Relaxed structures: amorphous SiO2/HfO2 with an oxide layer of 75% Ba and 25% In

Each slab has the added oxide between SiO2 below and HfO2 above. Learned potentials melted, quenched and relaxed it. DFT then relaxed only its middle, for up to 12 steps.

A slab (Ba6Hf24In2O105Si24), relaxed in r2SCAN:
161
Lattice="10.5 0 0 0 10.5 0 0 0 30" pbc="T T F"
O 7.487 4.775 5.458
O 4.785 4.361 5.568
O 6.222 2.207 5.731
O 2.153 3.563 5.927
O 9.976 4.324 5.892
O 9.567 6.902 5.923
Si 6.265 3.812 6.017
O 1.538 8.068 6.144
O 0.274 1.742 6.217
Si 8.825 5.439 6.221
O 9.984 9.557 6.312
O 6.051 10.086 6.29
O 8.296 1.01 6.384
Si 0.625 3.317 6.462
Si 3.409 4.463 6.45
O 2.889 5.972 6.472
O 4.306 8.141 6.547
Si 6.728 1.001 6.714
Si 10.488 8.053 6.661
Si 9.77 0.587 6.805
Si 2.859 7.511 6.912
Si 5.507 8.925 7.294
O 6.395 3.799 7.637
O 8.242 5.737 7.708
O 6.797 7.999 7.732
O 0.604 3.731 8.016
O 3.838 4.085 7.984
O 6.477 1.127 8.342
O 0.049 7.833 8.313
O 9.853 0.628 8.412
Si 7.15 6.618 8.525
O 2.609 7.785 8.496
Si 5.287 4.387 8.646
O 4.895 9.647 8.612
O 5.663 5.964 8.713
Si 1.281 8.103 9.345
Si 5.749 0.235 9.519
Si 0.879 3.372 9.576
Si 0.13 0.404 9.794
O 1.182 9.669 9.783
O 7.827 6.974 9.913
O 0.897 1.806 10.033
O 2.306 3.916 10.029
O 5.033 3.925 10.172
O 10.193 4.137 10.377
O 6.965 10.136 10.435
O 4.764 1.017 10.54
O 1.302 7.128 10.628
O 9.555 0.136 10.963
Si 3.609 4.108 10.963
O 3.407 5.617 11.526
Si 7.927 6.999 11.499
Si 8.147 10.061 11.536
Si 10.068 4.725 11.87
O 9.18 6.067 11.933
Si 2.03 6.419 11.909
O 8.39 8.502 11.954
Si 4.338 1.434 12.082
O 3.625 2.929 12.073
O 6.623 6.487 12.236
O 1.032 5.179 12.425
O 4.884 8.376 12.644
O 3.244 0.474 12.747
O 9.503 3.574 12.842
O 7.946 0.403 12.895
O 5.665 1.626 12.992
O 2.115 7.37 13.17
Si 5.66 7.183 13.406
In 3.338 9.099 13.722
Si 6.942 1.217 13.9
Ba 1.049 1.321 14.081
O 4.756 6.051 14.11
O 7.695 2.578 14.441
Si 8.909 3.709 14.395
O 6.714 7.823 14.5
Ba 9.43 7.442 14.576
O 8.336 5.142 14.734
O 1.639 9.441 14.966
Ba 2.472 5.232 15.088
O 6.581 0.401 15.21
O 10.134 3.307 15.345
O 4.411 9.181 15.655
O 2.253 2.87 16.017
Ba 6.092 5.086 16.02
Hf 6.438 9.029 16.18
O 8.65 9.203 16.195
O 0.16 0.902 16.498
In 2.631 8.47 16.55
O 3.566 6.677 16.918
O 0.601 7.392 16.89
Hf 0.627 2.686 17.193
O 6.831 7.309 17.166
Hf 10.275 9.581 17.27
Ba 7.694 1.764 17.407
Ba 3.781 1.306 17.657
O 5.596 2.956 17.909
O 1.912 9.764 18.037
O 5.951 10.028 18.016
O 9.611 3.517 18.236
O 9.176 0.131 18.496
O 1.99 5.036 18.461
O 5.516 5.353 18.587
Hf 0.43 6.489 18.748
O 8.938 5.991 18.8
O 1.535 2.295 18.917
Hf 3.732 6.343 18.89
Hf 7 6.727 19.043
O 10.296 8.393 19.204
O 5.054 7.721 19.503
O 2.135 7.45 19.618
Hf 5.632 3.674 19.806
O 7.471 2.863 19.865
O 3.918 2.662 20.041
Hf 8.916 4.217 19.991
O 7.49 8.328 20.032
Hf 1.937 9.404 20.039
Hf 5.706 9.556 19.965
Hf 2.229 3.732 20.113
Hf 8.994 9.683 20.181
O 3.766 10.22 20.378
O 0.339 5.053 20.502
O 7.263 0.209 20.622
O 3.743 5.163 20.553
O 7.219 5.299 20.573
O 0.371 10.491 20.659
O 2.055 4.008 22.225
O 5.557 4.005 22.223
O 9.052 4.007 22.222
O 2.059 9.258 22.229
O 5.553 9.256 22.223
O 9.054 9.256 22.226
O 2.055 1.286 22.421
O 5.553 1.284 22.422
O 9.055 1.283 22.419
O 2.056 6.536 22.42
O 5.555 6.534 22.417
O 9.056 6.535 22.42
Hf 0.305 0.173 22.71
Hf 3.804 0.171 22.711
Hf 7.303 0.172 22.708
Hf 0.304 5.423 22.707
Hf 3.805 5.421 22.706
Hf 7.304 5.421 22.706
Hf 2.055 2.759 23.81
Hf 5.554 2.759 23.81
Hf 9.053 2.759 23.807
Hf 2.057 8.007 23.812
Hf 5.555 8.008 23.808
Hf 9.055 8.008 23.811
O 0.304 1.614 24.234
O 3.803 1.612 24.236
O 7.305 1.613 24.232
O 0.302 4.055 24.181
O 3.806 4.054 24.181
O 7.305 4.056 24.184
O 0.306 6.862 24.234
O 3.806 6.861 24.232
O 7.305 6.862 24.232
O 0.304 9.304 24.185
O 3.808 9.303 24.188
O 7.302 9.305 24.182

A slab (Ba6Hf24In2O105Si24), relaxed in r2SCAN:
161
Lattice="10.5 0 0 0 10.5 0 0 0 30" pbc="T T F"
O 8.751 1.072 5.443
O 0.899 1.515 5.559
O 9.747 3.645 5.65
O 7.981 8.925 5.72
O 6.188 0.344 5.92
O 9.071 6.394 5.927
O 3.649 1.097 5.974
Si 9.928 2.061 6.03
Si 7.746 10.481 6.16
O 7.373 4.471 6.299
Si 8.949 4.845 6.432
Si 2.13 1.106 6.558
Si 8.864 7.868 6.602
O 10.311 8.581 6.681
Si 5.07 1.144 6.773
O 5.533 2.681 6.939
O 1.906 10.106 7.135
Si 6.373 3.944 7.45
O 9.815 1.931 7.659
O 2.064 2.247 7.691
O 8.029 0.079 7.766
O 5.334 5.141 7.79
Si 0.784 9.171 7.818
O 9.45 4.824 7.989
O 8.181 7.773 8.087
O 4.922 0.519 8.273
O 1.421 7.861 8.503
Si 9.256 0.728 8.598
O 7.304 3.575 8.743
O 10.433 10.126 8.83
O 3.167 4.187 8.94
Si 4.35 5.271 9.059
O 3.718 6.763 9.139
Si 2.384 2.801 9.155
Si 8.433 4.617 9.239
O 1.119 5.641 9.483
Si 2.134 6.918 9.558
O 7.669 5.943 9.717
Si 8.171 7.476 9.676
Si 4.442 0.659 9.824
O 3.134 1.636 9.929
O 8.801 1.21 10.078
O 1.081 3.101 10.051
O 5.204 5.002 10.406
O 9.397 4.29 10.505
Si 0.516 4.53 10.464
O 9.602 7.704 10.491
O 5.546 1.651 10.55
O 4.207 9.799 10.552
O 7.36 8.299 10.855
O 2.241 7.194 11.165
Si 8.802 1.038 11.704
Si 8.777 8.379 11.798
Si 4.966 4.882 11.986
O 0.853 5.058 11.981
Si 5.786 1.901 12.107
O 9.045 9.952 12.097
O 3.364 4.934 12.234
Si 2.142 6.04 12.343
O 7.296 1.36 12.38
O 5.694 3.512 12.49
O 9.706 1.966 12.608
Ba 4.118 8.802 12.717
O 5.603 6.158 12.773
O 4.762 1.099 13.071
O 8.944 7.492 13.115
Ba 9.21 4.329 13.324
O 2.141 6.8 13.703
Si 6.063 6.442 14.344
O 6.629 7.949 14.551
Si 4.489 1.035 14.739
O 7.343 5.499 14.685
Ba 8.407 0.65 14.906
O 3.105 1.93 14.96
O 0.688 0.463 15.071
O 4.217 9.993 15.058
Hf 8.642 7.291 15.253
O 5.775 1.679 15.447
O 4.854 6.135 15.359
O 0.931 3.203 15.53
Si 1.603 1.706 15.575
O 9.887 5.72 15.612
O 9.694 8.94 15.709
Ba 2.411 5.534 15.8
Ba 6.144 3.984 16.52
O 8.576 2.559 16.772
In 10.01 4.039 16.85
Hf 0.632 9.677 16.829
Ba 5.087 8.446 16.911
O 1.706 1.133 17.107
O 7.831 7.517 17.061
O 1.994 8.223 17.115
O 10.118 0.256 18.392
O 3.086 5.893 18.438
O 6.97 0.345 18.543
O 3.418 3.123 18.472
O 10.356 5.614 18.472
O 10.313 8.242 18.534
O 0.035 2.927 18.617
O 7.141 5.527 18.584
O 6.771 2.897 18.722
O 3.469 0.424 18.775
Hf 8.539 1.84 18.804
Hf 8.612 6.898 18.812
Hf 1.513 7.053 18.855
In 5.069 1.788 19.026
Hf 1.85 1.913 19.013
O 5.161 8.686 19.651
Hf 3.477 4.641 20.099
O 8.381 8.497 20.077
O 1.809 8.607 20.087
Hf 10.267 9.68 20.108
Hf 6.78 4.441 20.215
Hf 10.41 4.382 20.243
Hf 6.814 9.75 20.19
O 8.657 3.288 20.269
Hf 3.531 9.654 20.262
O 1.736 3.412 20.422
O 5.033 3.352 20.46
O 1.47 0.598 20.56
O 8.683 0.55 20.586
O 8.755 5.837 20.645
O 1.522 5.934 20.615
O 5.18 0.521 20.746
O 5.128 5.811 20.67
O 3.379 4.69 22.301
O 6.88 4.691 22.299
O 10.387 4.697 22.303
O 3.381 9.942 22.296
O 6.885 9.94 22.297
O 10.379 9.947 22.298
O 3.382 1.968 22.493
O 6.884 1.967 22.492
O 10.382 1.975 22.489
O 3.382 7.217 22.495
O 6.884 7.217 22.493
O 10.384 7.223 22.492
Hf 1.63 0.856 22.779
Hf 5.131 0.854 22.78
Hf 8.634 0.855 22.782
Hf 1.632 6.104 22.787
Hf 5.132 6.104 22.784
Hf 8.634 6.106 22.783
Hf 3.381 3.439 23.884
Hf 6.883 3.439 23.882
Hf 10.383 3.441 23.884
Hf 3.383 8.69 23.881
Hf 6.884 8.69 23.882
Hf 10.383 8.693 23.883
O 1.63 2.291 24.308
O 5.133 2.291 24.307
O 8.634 2.292 24.31
O 1.632 4.734 24.263
O 5.131 4.732 24.256
O 8.63 4.733 24.254
O 1.632 7.544 24.311
O 5.133 7.542 24.307
O 8.634 7.542 24.31
O 1.631 9.985 24.251
O 5.132 9.983 24.253
O 8.631 9.983 24.257

A slab (Ba6Hf24In2O105Si24), relaxed in r2SCAN:
161
Lattice="10.5 0 0 0 10.5 0 0 0 30" pbc="T T F"
O 8.5 3.417 5.104
O 6.526 1.433 5.622
Si 7.221 2.867 6.024
O 3.839 0.305 6.192
O 5.876 3.805 6.236
Si 9.366 3.855 6.493
Si 5.399 0.698 6.589
O 9.153 5.465 6.646
O 0.466 3.497 6.713
O 6.089 9.77 6.856
O 1.533 9.385 7.043
Si 2.679 0.043 7.34
O 3.312 3.668 7.337
O 8.234 2.994 7.376
O 7.688 7.738 7.434
Si 4.943 3.433 7.547
O 1.906 1.447 7.572
Si 1.785 3.06 7.638
O 5.182 1.82 7.779
Si 8.811 6.591 7.767
O 10.291 7.312 7.959
Si 6.584 8.789 8.024
Si 1.046 8.331 8.222
O 5.242 8.067 8.646
O 5.672 4.279 8.727
O 2.461 7.602 8.665
O 3.459 9.999 8.686
O 8.081 5.749 8.964
O 1.367 3.552 9.135
O 7.314 9.8 9.073
Si 3.756 8.474 9.217
O 0.505 9.265 9.436
Si 6.787 5.093 9.72
O 0.158 5.627 10.245
Si 1.069 4.312 10.495
O 6.141 6.361 10.559
Si 7.483 10.367 10.589
O 7.262 1.395 10.69
O 3.83 8.327 10.79
O 7.149 4.052 10.926
Si 10.477 9.311 10.979
O 8.963 9.868 11.112
O 2.399 4.842 11.216
Ba 5.09 2.064 11.426
O 6.173 9.66 11.432
O 0.321 3.328 11.559
Si 10.064 6.271 11.625
O 10.348 7.838 11.657
O 1.125 10.076 11.837
O 8.561 5.845 11.87
Si 4.803 8.962 11.927
O 4.653 4.982 12.004
Si 5.688 6.206 12.119
Si 7.647 4.361 12.508
Si 3.176 4.819 12.646
O 3.787 10.046 12.582
O 5.273 7.643 12.77
O 0.352 5.58 12.901
Si 10.482 3.986 13.023
O 3.196 3.22 13.104
Si 2.173 10.032 13.098
O 6.722 3.043 13.189
O 6.701 5.571 13.233
O 8.941 3.824 13.36
O 2.063 1.018 13.793
O 3.054 5.673 13.948
O 7.896 0.596 14.162
Si 2.239 2.546 14.245
O 0.826 3.32 14.186
O 1.985 8.964 14.223
Si 6.808 1.821 14.363
Ba 8.17 7.926 14.392
O 5.272 1.422 14.497
Ba 5.145 4.232 15.319
O 2.819 2.72 15.739
O 7.401 2.561 15.753
In 8.956 1.121 15.877
Ba 2.125 6.918 16.019
Ba 3.277 0.007 16.088
O 7.02 6.54 16.095
O 9.968 7.666 16.187
O 0.204 1.828 16.389
O 4.531 8.526 16.543
O 8.649 9.838 16.972
O 1.139 4.813 17.249
O 4.468 5.685 17.248
Hf 5.727 7.242 17.328
Si 9.98 8.834 17.253
Hf 1.475 2.885 17.398
O 0.884 9.637 17.353
Ba 8.191 4.581 17.853
O 2.308 1.288 18.609
O 5.815 3.538 18.84
O 10.476 3.252 18.888
O 9.733 8.581 18.89
O 6.216 8.697 18.924
O 2.799 3.748 19.021
O 6.295 6.141 19.028
O 2.667 6.374 19.036
O 9.803 5.984 19.16
O 2.933 9.208 19.228
In 8.02 9.98 19.161
O 6.466 0.817 19.35
Hf 4.466 5.079 19.253
Hf 1.048 5.121 19.369
Hf 1.047 10.267 19.387
O 9.646 0.716 19.489
Hf 4.728 10.073 19.561
Hf 6.125 2.5 20.464
O 4.369 1.203 20.641
Hf 2.749 2.418 20.578
Hf 9.966 2.366 20.607
Hf 2.736 7.616 20.623
Hf 6.42 7.372 20.688
Hf 9.694 7.357 20.658
O 8.055 3.09 20.801
O 4.505 6.475 20.795
O 1.181 1.177 20.91
O 1.053 6.469 20.976
O 8.023 8.92 21.006
O 1.006 8.978 20.988
O 4.492 3.748 21.061
O 1.067 3.765 21.086
O 8.035 6.35 21.099
O 4.698 8.974 21.126
O 2.797 2.56 22.743
O 6.294 2.564 22.745
O 9.8 2.567 22.741
O 2.799 7.812 22.734
O 6.299 7.815 22.738
O 9.798 7.817 22.742
O 2.798 5.086 22.93
O 6.3 5.09 22.933
O 9.797 5.094 22.939
O 2.8 10.338 22.936
O 6.301 10.343 22.931
O 9.8 10.344 22.928
Hf 1.045 3.975 23.225
Hf 4.548 3.971 23.224
Hf 8.049 3.978 23.226
Hf 1.049 9.226 23.22
Hf 4.55 9.225 23.22
Hf 8.05 9.226 23.221
Hf 2.799 1.309 24.327
Hf 6.3 1.308 24.326
Hf 9.8 1.31 24.323
Hf 2.8 6.559 24.317
Hf 6.3 6.562 24.321
Hf 9.799 6.564 24.327
O 1.048 0.16 24.749
O 4.552 0.162 24.748
O 8.05 0.161 24.749
O 1.045 2.603 24.699
O 4.545 2.604 24.703
O 8.051 2.602 24.696
O 4.549 5.413 24.744
O 1.051 7.854 24.693
O 4.548 7.854 24.692
O 8.048 7.856 24.694
O 1.051 5.413 24.75
O 8.047 5.414 24.755

A slab (Ba6Hf24In2O105Si24), relaxed in r2SCAN:
161
Lattice="10.5 0 0 0 10.5 0 0 0 29" pbc="T T F"
O 1.021 2.878 5.038
O 8.848 3.365 5.018
O 9.662 0.844 5.168
O 3.728 3.622 5.203
O 1.872 5.429 5.224
O 8.555 5.945 5.247
O 8.934 8.699 5.165
O 5.6 1.878 5.506
O 6.349 4.383 5.499
Si 10.038 2.383 5.558
Si 2.183 3.877 5.633
Si 7.954 4.515 5.764
O 3.03 7.819 5.852
Si 8.817 10.15 5.9
Si 5.149 3.364 5.951
Si 9.135 7.288 5.966
O 4.617 9.996 6.02
O 7.244 10.468 6.017
O 0.26 7.228 6.144
Si 1.817 6.752 6.18
Si 5.798 0.552 6.396
Si 4.233 8.568 6.687
O 5.679 7.827 6.882
O 10.024 2.492 7.185
O 2.139 3.711 7.254
O 8.223 7.359 7.325
O 8.171 4.303 7.379
O 9.385 9.998 7.401
O 4.959 3.397 7.579
O 2.187 6.271 7.691
O 5.723 0.973 7.978
Si 9.48 3.697 8.127
Si 6.803 7.678 8.051
O 0.044 4.913 8.23
O 3.749 8.803 8.201
O 1.15 9.013 8.198
Si 1.66 4.864 8.286
Si 5.515 2.401 8.747
Si 10.202 9.527 8.682
O 6.389 6.396 8.936
O 6.835 8.958 9.046
Si 2.472 8.789 9.104
O 6.924 2.952 9.232
O 9.261 8.527 9.623
O 9.156 3.419 9.69
O 0.09 0.152 9.84
O 2.208 4.596 9.773
O 4.51 2.343 10
O 2.789 10.048 10.012
O 2.413 7.465 10.074
Si 7.792 8.899 10.37
Si 6.404 6.283 10.537
Si 7.721 3.384 10.655
O 7.077 4.92 10.97
O 4.883 6.554 11.069
O 7.434 7.45 11.118
Si 2.305 4.31 11.377
Si 3.388 7.109 11.362
O 7.651 10.075 11.409
Si 0.348 0.06 11.482
O 6.545 2.406 11.504
Ba 10.182 6.621 11.488
Si 3.214 10.104 11.555
O 4.521 0.517 11.744
Si 4.778 2.317 11.685
O 0.832 3.834 11.846
O 3.469 3.372 11.922
O 2.532 5.863 12.023
O 10.416 9.104 12.037
O 1.879 0.336 12.129
O 8.713 3.474 12.078
O 3.499 8.562 12.107
O 10.073 1.313 12.151
Si 10.137 2.908 12.637
In 6.668 0.789 12.824
O 5.084 2.171 13.354
O 10.412 3.014 14.188
Ba 9.603 9.737 14.504
O 7.189 0.579 14.664
Ba 2.993 1.163 14.861
O 1.434 9.751 15.144
O 0.321 7.044 15.244
Ba 1.696 4.617 15.557
Ba 6.305 3.216 15.66
O 3.171 6.709 16.121
Hf 1.688 8.123 16.139
O 4.389 10.004 16.141
O 3.861 3.109 16.16
In 6.383 10.129 16.451
O 8.25 9.197 16.675
Ba 9.067 6.503 17.169
O 7.766 4.292 17.577
O 0.238 8.619 17.696
O 5.502 1.226 17.8
O 8.059 1.306 17.843
O 0.126 4.444 17.769
O 2.839 1.239 17.924
O 0.051 1.291 17.921
O 5.266 4.838 17.887
O 5.37 8.246 17.949
O 2.764 8.4 17.948
O 2.731 4.779 17.958
Hf 3.911 6.515 18.06
Hf 3.881 3.077 18.159
Hf 9.302 10.153 18.193
Hf 9.211 3.004 18.347
Hf 3.955 10.052 18.261
O 7.624 6.541 19.255
Hf 1.273 4.832 19.439
Hf 6.603 4.785 19.402
O 7.708 9.842 19.425
Hf 1.417 1.283 19.478
Hf 6.649 1.279 19.486
Hf 1.297 8.256 19.506
O 2.505 6.583 19.572
Hf 6.51 8.151 19.567
O 2.43 3.033 19.669
O 5.208 2.968 19.83
O 7.75 3.033 19.809
O 2.459 10.037 19.752
O 5.177 6.474 19.938
O 0.014 6.561 19.857
O 10.4 10.006 19.918
O 5.2 10.092 19.913
O 10.424 3.044 19.957
O 1.072 1.279 21.574
O 6.325 1.282 21.593
O 1.072 4.774 21.577
O 6.323 4.78 21.592
O 1.073 8.28 21.575
O 6.325 8.276 21.592
O 3.797 1.278 21.78
O 9.043 1.275 21.777
O 3.798 4.774 21.783
O 9.043 4.777 21.771
O 3.799 8.279 21.782
O 9.044 8.275 21.768
Hf 4.915 3.026 22.078
Hf 10.161 3.026 22.055
Hf 4.915 6.527 22.076
Hf 10.163 6.526 22.055
Hf 4.913 10.029 22.075
Hf 10.161 10.025 22.054
Hf 2.32 1.276 23.163
Hf 7.58 1.274 23.175
Hf 2.324 4.773 23.165
Hf 7.58 4.775 23.172
Hf 2.324 8.277 23.163
Hf 7.581 8.273 23.17
O 1.03 3.025 23.53
O 1.031 6.527 23.53
O 1.028 10.031 23.529
O 6.284 10.029 23.547
O 3.472 3.023 23.6
O 6.285 3.03 23.552
O 8.728 3.027 23.588
O 3.47 6.526 23.592
O 6.284 6.527 23.552
O 8.729 6.526 23.586
O 3.469 10.026 23.596
O 8.727 10.02 23.588

A slab (Ba6Hf24In2O105Si24), relaxed in r2SCAN:
161
Lattice="10.5 0 0 0 10.5 0 0 0 30" pbc="T T F"
O 0.058 4.29 5.374
O 0.013 8.662 5.366
O 8.322 10.027 5.445
O 9.067 2.102 5.482
O 1.52 6.485 5.617
O 8.272 7.332 5.64
O 2.605 4.09 5.739
O 2.578 8.879 5.705
O 6.614 1.457 5.763
O 8.034 4.657 5.836
Si 9.26 3.594 6.043
Si 9.034 8.709 6.015
Si 8.101 0.973 6.118
Si 1.323 4.971 6.113
Si 1.286 8.006 6.094
O 4.821 10.1 6.129
O 4.25 2.17 6.223
O 4.728 7.453 6.26
Si 5.319 1.043 6.619
O 4.949 4.838 6.561
Si 8.076 6.075 6.643
Si 3.943 8.838 6.556
Si 3.852 3.66 6.651
Si 5.199 6.271 7.266
O 6.773 6.34 7.527
O 9.126 8.83 7.64
O 8.233 0.871 7.741
O 9.481 3.463 7.66
O 1.112 4.947 7.742
O 9.29 6.03 7.724
O 1.049 8.034 7.707
O 3.565 8.89 8.135
O 5.707 0.946 8.209
O 3.523 3.583 8.211
Si 10.117 4.784 8.364
Si 10.39 8.672 8.642
O 4.507 6.543 8.713
O 0.114 10.332 8.921
Si 7.152 0.854 8.96
O 1.491 1.993 8.988
Si 2.747 2.936 9.425
Si 3.755 7.82 9.414
O 7.286 2.195 9.897
O 7.385 10.091 9.945
Si 0.776 0.867 9.985
O 10.067 4.663 9.982
O 2.298 7.89 10.128
O 10.285 8.075 10.121
O 2.018 4.078 10.29
O 3.748 2.155 10.427
O 4.708 7.779 10.74
O 0.216 2.131 11.026
Si 0.562 3.776 10.955
Si 1.137 8.544 11.075
O 1.32 10.224 11.056
Si 7.355 2.517 11.512
Si 7.093 10.124 11.57
O 5.472 10.289 11.656
Si 4.188 2.395 11.965
O 8.332 3.627 12.049
O 5.775 2.717 12.059
O 7.745 1.031 12.178
Ba 8.857 6.732 12.214
Si 4.287 7.394 12.283
O 0.862 4.456 12.427
O 3.131 6.208 12.433
O 0.749 7.879 12.441
O 7.618 8.895 12.393
O 3.401 3.608 12.672
O 3.474 8.823 12.692
O 3.712 1.113 12.872
Si 4.439 10.137 12.901
Si 2.43 4.852 13.04
O 5.551 7.136 13.194
Ba 10.109 2 14.012
O 5.143 9.956 14.31
In 6.692 8.433 14.514
O 2.172 4.955 14.612
O 8.813 7.93 14.7
Ba 1.813 7.931 14.784
Ba 6.092 1.927 14.902
O 0.304 10.149 15.008
O 8.288 2.891 15.434
O 7.305 10.116 15.821
O 6.637 7.057 16.114
Hf 9.305 9.404 16.094
Ba 8.843 5.78 16.21
O 3.797 6.759 16.153
In 3.364 4.742 16.404
O 4.784 3.264 16.562
O 0.064 3.491 16.657
O 0.159 8.063 16.965
O 9.651 0.746 17.114
Ba 1.695 0.24 17.264
Hf 8.827 2.495 17.315
Hf 5.23 7.079 17.435
O 4.949 9.067 17.544
O 6.832 1.747 17.745
O 7.606 4.284 17.904
Hf 6.502 10.265 17.851
O 2.342 2.602 18.006
O 8.219 9.22 18.003
O 2.188 5.514 18.087
O 4.833 5.199 18.219
Hf 5.862 3.458 18.405
Hf 0.785 3.967 18.425
O 10.107 5.677 18.573
Hf 0.927 7.336 18.736
O 2.393 8.733 18.658
O 4.374 0.66 19.044
O 7.438 6.656 19.066
O 9.594 3.218 19.18
O 4.469 7.22 19.544
Hf 3.051 1.998 19.735
Hf 4.027 9.169 19.74
Hf 8.477 5.043 19.792
Hf 8.099 8.351 19.777
O 6.348 9.618 19.784
Hf 3.529 5.442 19.862
O 10.047 8.025 19.932
O 4.486 3.449 20.005
O 1.732 0.621 20.116
O 1.914 3.803 20.283
O 6.9 3.875 20.322
O 1.879 6.534 20.52
O 7.712 1.181 21.378
O 10.015 4.97 21.495
O 2.92 9.336 21.464
O 10.407 1.722 21.579
O 7.825 6.047 21.668
O 7.997 8.878 21.724
O 4.409 5.261 21.785
O 5.313 8.636 21.866
Hf 0.916 3.43 22.03
Hf 1.202 0.085 22.066
Hf 5.9 3.743 22.051
Hf 6.342 10.481 22.133
O 5.205 1.821 22.206
Hf 0.808 6.692 22.287
O 0.35 8.661 22.402
O 2.229 1.981 22.557
Hf 6.48 7.165 22.813
Hf 8.9 1.666 22.976
O 1.844 4.887 23.036
O 7.533 3.161 23.098
Hf 8.688 4.974 23.193
Hf 3.688 8.801 23.269
Hf 9.073 8.945 23.434
O 6.41 5.237 23.5
O 2.392 7.215 23.495
O 7.722 0.123 23.641
O 10.221 0.217 23.586
Hf 3.815 1.572 23.639
O 9.996 3.355 23.619
Hf 3.698 5.474 23.599
O 9.772 6.634 23.679
O 2.493 10.364 23.799
O 5.006 10.382 23.759
O 4.777 7.187 24.032
O 4.146 3.522 24.114
O 7.539 7.923 24.206

A slab (Ba6Hf24In2O105Si24), relaxed in r2SCAN:
161
Lattice="10.5 0 0 0 10.5 0 0 0 29" pbc="T T F"
O 4.976 3.59 5.03
O 7.311 4.863 5.081
O 5.118 6.359 5.09
O 6.064 8.851 5.142
O 5.819 0.955 5.231
O 8.697 2.614 5.336
O 8.28 0.032 5.362
O 0.345 1.408 5.409
O 3.318 1.573 5.508
Si 5.746 4.946 5.546
O 3.46 8.271 5.745
Si 4.845 2.131 5.782
O 9.864 5.05 5.839
Si 5.002 7.804 5.82
Si 6.719 10.214 5.767
Si 9.296 1.217 5.912
Si 8.514 4.124 5.894
Si 1.825 1.175 6.086
O 1.703 10.051 6.092
O 1.164 7.209 6.297
Si 2.095 8.552 6.572
Si 0.31 5.913 6.871
O 5.679 4.941 7.179
O 5.481 2.404 7.292
O 1.847 2.175 7.374
O 7.958 3.794 7.39
O 5.318 7.782 7.42
O 6.62 9.999 7.404
O 9.252 0.925 7.542
O 1.253 4.799 7.603
Si 6.4 3.652 7.863
O 9.771 6.56 7.896
O 2.117 8.838 8.17
Si 1.799 3.466 8.352
Si 5.643 9.071 8.353
O 8.858 8.914 8.57
O 4.357 10.012 8.671
Si 9.632 10.387 8.751
Si 9.221 7.402 9.143
O 3.184 3.596 9.206
O 0.688 10.414 9.212
O 0.624 3.155 9.425
Si 2.429 9.993 9.357
O 6.482 3.657 9.464
O 7.808 6.68 9.644
O 2.846 1.03 9.751
O 6.261 8.642 9.793
O 4.989 6.235 9.919
O 8.798 0.615 9.982
Si 6.29 7.056 10.179
O 10.264 7.522 10.334
Si 3.353 2.389 10.354
Ba 2.515 6.497 10.506
Si 6.217 3.218 10.958
Si 0.812 3.331 11.002
O 2.361 9.275 11.005
O 4.808 2.429 11.054
Si 8.803 1.447 11.322
O 7.403 2.251 11.513
O 2.256 2.776 11.486
O 0.64 4.839 11.475
O 10.074 2.481 11.681
O 6.451 7.085 11.883
O 6.223 4.388 12.096
Ba 8.821 8.504 12.082
O 8.552 5.724 12.383
O 9.033 0.503 12.572
Si 6.982 5.743 12.633
Si 2.083 9.398 12.65
O 3.107 5.478 13.049
O 0.948 8.174 13.133
O 1.368 0.253 13.232
In 10.025 4.649 13.196
O 3.345 9.105 13.611
Hf 10.344 1.492 13.931
O 1.295 3.404 13.93
Si 2.273 4.693 14.148
O 6.677 5.838 14.217
O 9.16 3.168 14.309
O 0.88 5.827 14.482
Si 0.48 7.436 14.526
Ba 6.768 2.85 14.592
O 9.369 7.422 14.663
Ba 4.378 6.937 14.785
O 8.948 0.445 14.935
O 3.034 4.658 15.562
Ba 2.671 0.035 15.737
O 1.207 8.081 15.843
O 0.576 1.37 15.896
In 7.95 6.46 15.892
O 7.033 4.677 16.595
O 6.522 7.769 16.606
O 7.133 1.31 16.667
Hf 9.265 0.873 16.759
Ba 0.909 4.236 17.073
O 9.533 6.601 17.622
O 9.541 2.613 17.78
Hf 0.723 8.052 17.823
O 9.86 9.697 17.795
O 4.691 2.748 17.932
O 4.607 6.19 18.034
Hf 5.921 4.51 18.177
O 2.305 9.193 18.199
O 5.123 9.851 18.18
Hf 6.11 1.239 18.305
Hf 5.973 7.834 18.459
O 1.732 6.574 18.579
O 6.994 3.07 19.118
O 6.998 5.998 19.061
O 7.807 0.708 19.187
O 2.478 1.101 19.27
O 2.325 4.229 19.318
Hf 8.869 6.398 19.529
O 7.644 8.343 19.464
Hf 8.885 2.656 19.606
Hf 3.329 6.012 19.591
Hf 3.568 9.941 19.55
Hf 3.498 2.712 19.651
Hf 9.074 9.78 19.68
O 9.66 4.555 19.995
O 4.457 7.968 20.032
O 10.204 8.005 20.001
O 4.907 1.053 20.145
O 4.766 4.504 20.119
O 10.073 1.03 20.194
O 3.565 2.769 21.761
O 8.816 2.765 21.761
O 3.567 6.262 21.756
O 8.815 6.267 21.756
O 3.565 9.778 21.753
O 8.813 9.777 21.752
O 0.838 9.768 21.95
O 0.84 2.767 21.96
O 6.09 2.764 21.95
O 0.837 6.264 21.953
O 6.089 6.26 21.957
O 6.087 9.763 21.953
Hf 4.971 1.014 22.242
Hf 10.222 1.017 22.245
Hf 4.972 4.51 22.247
Hf 10.224 4.513 22.248
Hf 4.978 8.012 22.243
Hf 10.225 8.017 22.24
Hf 2.308 2.765 23.347
Hf 7.555 2.761 23.343
Hf 2.31 6.264 23.339
Hf 7.56 6.261 23.342
Hf 2.309 9.769 23.337
Hf 7.56 9.766 23.339
O 3.598 1.017 23.716
O 8.847 1.013 23.717
O 3.6 4.516 23.72
O 8.847 4.516 23.716
O 3.601 8.018 23.709
O 8.852 8.018 23.709
O 1.156 1.014 23.771
O 6.404 1.014 23.768
O 1.159 4.518 23.774
O 6.408 4.509 23.772
O 1.163 8.017 23.762
O 6.413 8.012 23.768
